Relaxed surfaces of MgSc6S8 (P-1)

Miller indices refer to the conventional cell with roughly a = 6.4 Å, b = 6.4 Å, c = 7.3 Å, alpha = 90.0°, beta = 73.2°, gamma = 80.4°. A slab's termination, or an adsorbate's site, needn't be the most stable one. Unless it was free, the lattice is the bulk crystal's, which may come from another functional.

A (212) slab (3 Mg, 24 S and 18 Sc atoms), relaxed in RPBE with the first 30 atoms held:
45
Lattice="8.3417 0 0 -1.6937 13.3009 0 0 0 20.2376" pbc="T T F"
S 5.001 1.682 5.782
S 0.029 0.021 6.124
S 1.629 3.298 6.119
S 6.672 4.894 6.142
S 3.22 6.616 6.15
S 0.087 8.376 6.219
S 4.945 10.091 6.168
S 1.63 11.661 6.153
Mg 2.621 0.892 6.342
Sc 7.433 2.451 6.43
Sc 4.186 4.201 6.379
Sc 0.762 5.814 6.409
Sc 2.544 9.116 6.447
Sc -0.906 10.815 6.412
Sc 4.133 12.511 6.446
S 2.444 0.831 8.824
S 4.162 4.103 8.835
Sc 6.574 5.004 8.825
Sc 3.317 6.619 8.841
S 5.797 7.514 8.788
S 7.514 2.523 8.914
Sc 1.693 3.373 8.881
S 0.772 5.841 8.866
Mg -0.039 8.328 8.869
S 2.467 9.141 8.95
Sc 4.947 10.037 8.897
S -0.849 10.814 8.872
Sc 1.69 11.651 8.913
S 4.102 12.552 8.902
Sc 6.571 13.283 8.857
Sc 2.522 0.904 11.305
Sc 4.139 4.146 11.289
Sc 0.828 5.841 11.322
Sc 5.719 7.54 11.288
Sc -0.839 10.838 11.327
Mg 7.336 2.461 11.395
Sc 4.076 12.452 11.355
S -0.165 8.278 11.519
S 8.328 0.056 11.621
S 1.593 3.335 11.614
S 6.636 4.995 11.588
S 3.32 6.563 11.571
S 5.043 10.037 11.587
S 1.589 11.762 11.598
S 4.957 1.671 11.953

A (212) slab with CO added as an adsorbate (1 C, 3 Mg, 1 O, 24 S and 18 Sc atoms), relaxed in RPBE with the first 30 atoms held:
47
Lattice="8.3417 0 0 -1.6937 13.3009 0 0 0 20.2376" pbc="T T F"
S 5.001 1.682 5.782
S 0.029 0.021 6.124
S 1.629 3.298 6.119
S 6.672 4.894 6.142
S 3.22 6.616 6.15
S 0.087 8.376 6.219
S 4.945 10.091 6.168
S 1.63 11.661 6.153
Mg 2.621 0.892 6.342
Sc 7.433 2.451 6.43
Sc 4.186 4.201 6.379
Sc 0.762 5.814 6.409
Sc 2.544 9.116 6.447
Sc -0.906 10.815 6.412
Sc 4.133 12.511 6.446
S 2.444 0.831 8.824
S 4.162 4.103 8.835
Sc 6.574 5.004 8.825
Sc 3.317 6.619 8.841
S 5.797 7.514 8.788
S 7.514 2.523 8.914
Sc 1.693 3.373 8.881
S 0.772 5.841 8.866
Mg -0.039 8.328 8.869
S 2.467 9.141 8.95
Sc 4.947 10.037 8.897
S -0.849 10.814 8.872
Sc 1.69 11.651 8.913
S 4.102 12.552 8.902
Sc 6.571 13.283 8.857
Sc 2.524 0.889 11.305
Sc 4.147 4.134 11.288
Sc 5.723 7.55 11.287
Sc -0.838 10.831 11.328
Mg 7.343 2.457 11.394
Sc 0.823 5.834 11.433
Sc 4.078 12.45 11.355
S 3.352 6.557 11.543
S -0.174 8.303 11.492
S 8.33 0.052 11.618
S 1.608 3.304 11.587
S 6.615 4.982 11.562
S 5.04 10.039 11.584
S 1.593 11.753 11.596
S 4.96 1.663 11.95
C 0.852 5.878 13.745
O 0.874 5.893 14.897

A (11-2) slab with O added as an adsorbate (3 Mg, 1 O, 24 S and 18 Sc atoms), relaxed in RPBE with the first 30 atoms held:
46
Lattice="8.3302 0 0 -1.704 13.2897 0 0 0 20.2795" pbc="T T F"
S 4.156 4.146 5.815
S 2.599 0.873 6.171
S 7.477 2.577 6.154
S 0.817 5.813 6.163
S 5.788 7.48 6.158
S 2.472 9.083 6.167
S -0.85 10.684 6.228
S 4.037 12.445 6.163
Sc 5.049 1.697 6.421
Sc 1.643 3.264 6.409
Mg 3.343 6.497 6.384
Sc 4.95 10.003 6.426
Sc 1.602 11.666 6.432
Sc 6.631 4.986 6.456
Sc -0.016 8.289 6.497
S 8.324 0.003 8.786
Sc 2.478 0.86 8.842
Sc 7.518 2.542 8.83
S 5.007 1.648 8.914
S 1.702 3.343 8.867
S 6.581 4.974 8.912
Sc 0.766 5.774 8.949
S 3.276 6.668 8.866
Sc 5.805 7.456 8.937
Sc 2.459 9.169 8.918
S 4.987 9.963 8.888
Mg -0.876 10.803 8.89
S 1.592 11.643 8.892
Sc 4.12 12.437 8.862
S -0.041 8.313 8.993
Sc 5.006 9.937 11.35
Sc 6.582 13.284 11.282
Mg 4.688 2.121 11.372
Sc 3.327 6.679 11.384
Sc 1.659 11.637 11.359
S 7.324 2.441 11.453
S 0.835 5.944 11.465
S -0.874 10.92 11.546
S 2.572 9.171 11.615
S 4.123 12.47 11.594
S 2.423 0.925 11.661
S 5.748 7.418 11.652
Sc 6.875 4.979 12.276
Sc 1.239 3.641 12.397
S 4.028 4.299 12.407
O -0.171 4.273 13.535

A (11-2) slab with O added as an adsorbate (3 Mg, 1 O, 24 S and 18 Sc atoms), relaxed in RPBE with the first 30 atoms held:
46
Lattice="8.3302 0 0 -1.704 13.2897 0 0 0 20.2795" pbc="T T F"
S 4.156 4.146 5.815
S 2.599 0.873 6.171
S 7.477 2.577 6.154
S 0.817 5.813 6.163
S 5.788 7.48 6.158
S 2.472 9.083 6.167
S -0.85 10.684 6.228
S 4.037 12.445 6.163
Sc 5.049 1.697 6.421
Sc 1.643 3.264 6.409
Mg 3.343 6.497 6.384
Sc 4.95 10.003 6.426
Sc 1.602 11.666 6.432
Sc 6.631 4.986 6.456
Sc -0.016 8.289 6.497
S 8.324 0.003 8.786
Sc 2.478 0.86 8.842
Sc 7.518 2.542 8.83
S 5.007 1.648 8.914
S 1.702 3.343 8.867
S 6.581 4.974 8.912
Sc 0.766 5.774 8.949
S 3.276 6.668 8.866
Sc 5.805 7.456 8.937
Sc 2.459 9.169 8.918
S 4.987 9.963 8.888
Mg -0.876 10.803 8.89
S 1.592 11.643 8.892
Sc 4.12 12.437 8.862
S -0.041 8.313 8.993
O 0.78 5.452 10.966
Sc 8.288 0.057 11.285
Sc 4.985 10.01 11.342
Mg 4.762 2.164 11.364
S 7.351 2.534 11.446
Sc 3.355 6.754 11.367
Sc 1.65 11.663 11.355
S -0.886 10.964 11.54
S 2.454 0.953 11.6
S 5.756 7.489 11.623
S 2.541 9.171 11.626
S 4.117 12.52 11.592
Sc 7.227 5.31 11.782
Sc 1.454 3.763 11.939
S 3.919 4.381 12.166
S 0.136 4.708 13.76

A (11-2) slab (3 Mg, 24 S and 18 Sc atoms), relaxed in RPBE with the first 30 atoms held:
45
Lattice="8.3302 0 0 -1.704 13.2897 0 0 0 20.2795" pbc="T T F"
S 4.156 4.146 5.815
S 2.599 0.873 6.171
S 7.477 2.577 6.154
S 0.817 5.813 6.163
S 5.788 7.48 6.158
S 2.472 9.083 6.167
S -0.85 10.684 6.228
S 4.037 12.445 6.163
Sc 5.049 1.697 6.421
Sc 1.643 3.264 6.409
Mg 3.343 6.497 6.384
Sc 4.95 10.003 6.426
Sc 1.602 11.666 6.432
Sc 6.631 4.986 6.456
Sc -0.016 8.289 6.497
S 8.324 0.003 8.786
Sc 2.478 0.86 8.842
Sc 7.518 2.542 8.83
S 5.007 1.648 8.914
S 1.702 3.343 8.867
S 6.581 4.974 8.912
Sc 0.766 5.774 8.949
S 3.276 6.668 8.866
Sc 5.805 7.456 8.937
Sc 2.459 9.169 8.918
S 4.987 9.963 8.888
Mg -0.876 10.803 8.89
S 1.592 11.643 8.892
Sc 4.12 12.437 8.862
S -0.041 8.313 8.993
Sc 8.295 0.031 11.281
Sc 1.65 3.331 11.322
Sc 4.976 9.942 11.346
Mg 4.937 1.823 11.395
Sc 6.639 5.054 11.368
Sc 3.232 6.62 11.358
Sc 1.626 11.601 11.352
S 2.493 0.836 11.621
S 7.465 2.504 11.616
S 0.805 5.741 11.625
S 5.681 7.445 11.609
S 2.542 9.163 11.617
S -0.903 10.924 11.553
S 4.103 12.524 11.611
S 4.125 4.173 11.968

A (11-2) slab with CO added as an adsorbate (1 C, 3 Mg, 1 O, 24 S and 18 Sc atoms), relaxed in RPBE with the first 30 atoms held:
47
Lattice="8.3302 0 0 -1.704 13.2897 0 0 0 20.2795" pbc="T T F"
S 4.156 4.146 5.815
S 2.599 0.873 6.171
S 7.477 2.577 6.154
S 0.817 5.813 6.163
S 5.788 7.48 6.158
S 2.472 9.083 6.167
S -0.85 10.684 6.228
S 4.037 12.445 6.163
Sc 5.049 1.697 6.421
Sc 1.643 3.264 6.409
Mg 3.343 6.497 6.384
Sc 4.95 10.003 6.426
Sc 1.602 11.666 6.432
Sc 6.631 4.986 6.456
Sc -0.016 8.289 6.497
S 8.324 0.003 8.786
Sc 2.478 0.86 8.842
Sc 7.518 2.542 8.83
S 5.007 1.648 8.914
S 1.702 3.343 8.867
S 6.581 4.974 8.912
Sc 0.766 5.774 8.949
S 3.276 6.668 8.866
Sc 5.805 7.456 8.937
Sc 2.459 9.169 8.918
S 4.987 9.963 8.888
Mg -0.876 10.803 8.89
S 1.592 11.643 8.892
Sc 4.12 12.437 8.862
S -0.041 8.313 8.993
Sc 8.295 0.029 11.28
Sc 1.652 3.339 11.321
Sc 4.997 9.927 11.347
Mg 4.941 1.818 11.397
Sc 6.645 5.048 11.368
Sc 3.242 6.613 11.356
S -0.926 10.921 11.525
Sc 1.635 11.604 11.462
S 2.484 0.864 11.591
S 7.468 2.505 11.615
S 0.808 5.746 11.623
S 5.692 7.436 11.608
S 2.566 9.134 11.587
S 4.131 12.529 11.585
S 4.13 4.17 11.964
C 1.611 11.546 13.77
O 1.608 11.513 14.921
